Relaxed surfaces of B6TeO12 (R-3)

Miller indices refer to the conventional cell with roughly a = 10.4 Å, c = 6.8 Å. A slab's termination, or an adsorbate's site, needn't be the most stable one. Unless it was free, the lattice is the bulk crystal's, which may come from another functional.

A (01-12) slab (24 B, 48 O and 4 Te atoms), relaxed in r2SCAN:
76
Lattice="6.6355 0 0 0 10.8015 0 0 0 27.1438" pbc="T T F"
O 3.381 8.632 7.839
O 1.311 9.722 7.809
O 0.025 1.334 8.126
B 2.048 8.612 8.136
O 5.356 9.791 8.213
B 0.638 2.468 8.638
B 4.275 9.13 8.731
O 1.991 2.472 8.845
O 1.502 7.549 8.814
O 6.493 3.527 8.99
Te 0.205 10.535 9.151
B 2.588 1.38 9.403
O 3.941 1.265 9.465
O 1.852 0.346 9.935
B 0.722 7.757 9.908
O 4.095 9.051 10.089
B 6.234 3.972 10.251
O 0.329 9.011 10.311
O 5.021 4.578 10.436
O 5.923 0.591 10.608
B 4.727 1.254 10.569
O 0.268 6.718 10.663
O 3.853 6.856 10.906
B 4.186 8.169 11.118
O 0.396 3.66 11.324
O 2.558 4.59 11.336
O 4.344 2.008 11.63
B 1.537 3.961 12.001
Te 4.214 5.314 12.008
B 0.268 6.603 12.03
O 4.653 8.578 12.324
O 5.882 5.991 12.696
O 1.355 7.021 12.716
B 4.735 2.477 12.844
O 4.542 3.802 13.155
O 1.571 3.736 13.342
B 4.522 9.319 13.446
O 3.406 6.111 13.561
O 3.397 10.091 13.583
B 2.281 6.883 13.698
O 5.232 1.665 13.801
O 2.261 1.599 13.989
B 2.068 2.923 14.3
O 5.448 9.182 14.428
O 0.921 10.211 14.448
O 2.15 7.624 14.819
Te 2.589 0.086 15.136
B 5.266 1.44 15.143
B 6.536 9.599 15.114
O 2.459 3.392 15.514
O 4.245 0.811 15.808
O 6.407 1.741 15.819
B 2.617 8.033 16.025
O 2.95 9.346 16.238
O 0.88 4.81 16.536
O 6.535 9.484 16.481
B 2.076 4.147 16.575
O 1.782 0.823 16.708
O 6.474 7.191 16.832
B 0.569 1.429 16.893
O 2.708 7.151 17.055
O 4.951 5.054 17.209
B 6.082 8.445 17.236
B 4.215 4.021 17.741
O 2.862 4.136 17.679
Te 6.598 5.667 17.993
O 0.31 1.874 18.154
O 4.812 2.929 18.299
O 5.301 8.653 18.33
B 2.528 7.072 18.413
B 6.165 2.933 18.506
O 1.447 6.411 18.931
O 0.142 4.066 19.017
B 4.755 7.59 19.008
O 5.492 6.48 19.335
O 3.422 7.57 19.305

A (0001) slab (30 B, 60 O and 5 Te atoms), relaxed in r2SCAN:
95
Lattice="10.8015 0 0 5.4007 9.3543 0 0 0 25.7002" pbc="T T F"
O 9.236 0.299 7.467
O 1.042 1.206 7.467
O 5.925 7.849 7.467
B 8.144 0.723 8.217
B 1.955 1.94 8.217
B 6.103 6.691 8.217
O 12.56 3.267 8.397
O 7.351 6.197 8.397
O 12.493 9.244 8.397
Te 0 0 8.511
O 2.984 1.301 8.854
O 8.183 1.934 8.854
O 5.035 6.12 8.854
O 11.623 5.032 9.512
O 9.347 6.127 9.512
O 11.434 7.55 9.512
B 2.729 0.195 9.604
B 9.268 2.266 9.604
B 12.283 3.853 9.6
B 7.997 6.145 9.6
B 4.205 6.894 9.604
B 12.125 8.71 9.6
O 10.39 1.477 9.685
O 15.129 8.26 9.685
O 6.885 8.972 9.685
O 9.272 3.42 10.306
O 14.005 6.319 10.306
O 9.128 8.969 10.306
Te 10.801 6.236 10.728
O 12.518 3.259 10.811
O 7.365 6.238 10.811
O 12.521 9.211 10.811
O 6.1 1.787 11.648
O 3.898 3.178 11.648
B 9.384 3.795 11.604
O 6.204 4.389 11.648
B 13.625 6.229 11.604
B 9.396 8.685 11.604
B 6.783 0.623 11.874
B 2.549 3.169 11.874
O 10.029 4.949 11.941
B 6.871 5.563 11.874
O 12.302 6.211 11.941
O 10.073 7.549 11.941
O 3.685 0.24 12.558
O 8.751 3.071 12.558
O 3.766 6.043 12.558
Te 5.401 3.118 12.85
O 7.035 0.193 13.142
O 2.05 3.165 13.142
O 7.117 5.996 13.142
O 9.301 0.025 13.759
B 3.931 0.673 13.826
O 0.772 1.287 13.759
B 8.253 3.068 13.826
B 4.018 5.613 13.826
O 6.129 8.042 13.759
B 7.978 0.007 14.097
O 4.598 1.847 14.052
B 1.418 2.441 14.097
O 6.903 3.058 14.052
O 4.701 4.449 14.052
B 6.806 6.906 14.097
O 9.085 2.977 14.889
O 14.482 6.379 14.889
O 8.837 9.352 14.889
Te 0 0 14.972
O 12.331 2.816 15.394
O 7.075 6.622 15.394
O 12.999 9.271 15.394
O 11.213 4.76 16.015
O 9.317 6.618 16.015
O 11.875 7.331 16.015
B 2.804 0.091 16.1
B 9.32 2.383 16.1
B 12.335 3.971 16.096
B 8.073 6.041 16.096
B 4.077 6.88 16.1
B 11.997 8.697 16.096
O 1.454 0.109 16.189
O 9.98 1.205 16.189
O 4.768 8.04 16.189
O 5.766 0.116 16.846
O 2.618 4.302 16.846
O 7.818 4.936 16.846
Te 10.801 6.236 17.189
O 3.451 0.039 17.304
O 9.043 2.969 17.304
O 3.709 6.347 17.304
B 8.846 4.296 17.483
B 13.459 5.513 17.483
B 10.099 8.9 17.483
O 9.76 5.03 18.234
O 12.367 5.937 18.234
O 10.278 7.741 18.234

A (11-20) slab (12 B, 24 O and 2 Te atoms), relaxed in r2SCAN:
38
Lattice="6.6355 0 0 2.3235 6.3918 0 0 0 24.755" pbc="T T F"
O 1.71 3.604 8.024
O 7.043 1.671 8.141
B 5.915 0.914 8.354
B 7.176 3.015 8.366
B 2.383 4.732 8.431
O 8.373 5.946 8.378
O 4.671 1.566 8.479
O 3.701 4.539 8.832
O 6.222 3.766 9.015
Te 4.601 3.055 9.755
O 2.908 2.419 10.413
O 5.445 1.653 10.861
B 2.009 3.166 11.155
O 4.945 4.275 11.223
O 2.192 4.504 11.331
B 6.69 1.525 11.405
O 7.495 2.608 11.56
O 0.462 0.298 11.802
B 2.218 5.52 12.229
B 4.585 4.068 12.526
O 4.018 2.898 12.953
O 3.62 0.588 13.195
B 4.425 1.671 13.35
O 4.611 5.084 13.424
O 8.494 5.312 13.532
B 2.471 0.029 13.6
O 5.67 1.543 13.894
O 1.571 0.777 14.342
Te 6.514 0.141 15
O 7.216 5.821 15.74
O 3.102 5.049 15.923
O 6.444 1.63 16.276
B 4.42 4.855 16.324
B 3.939 0.181 16.389
B 5.2 2.282 16.401
O 5.066 3.642 16.377
O 4.072 1.524 16.614
O 5.093 5.984 16.731
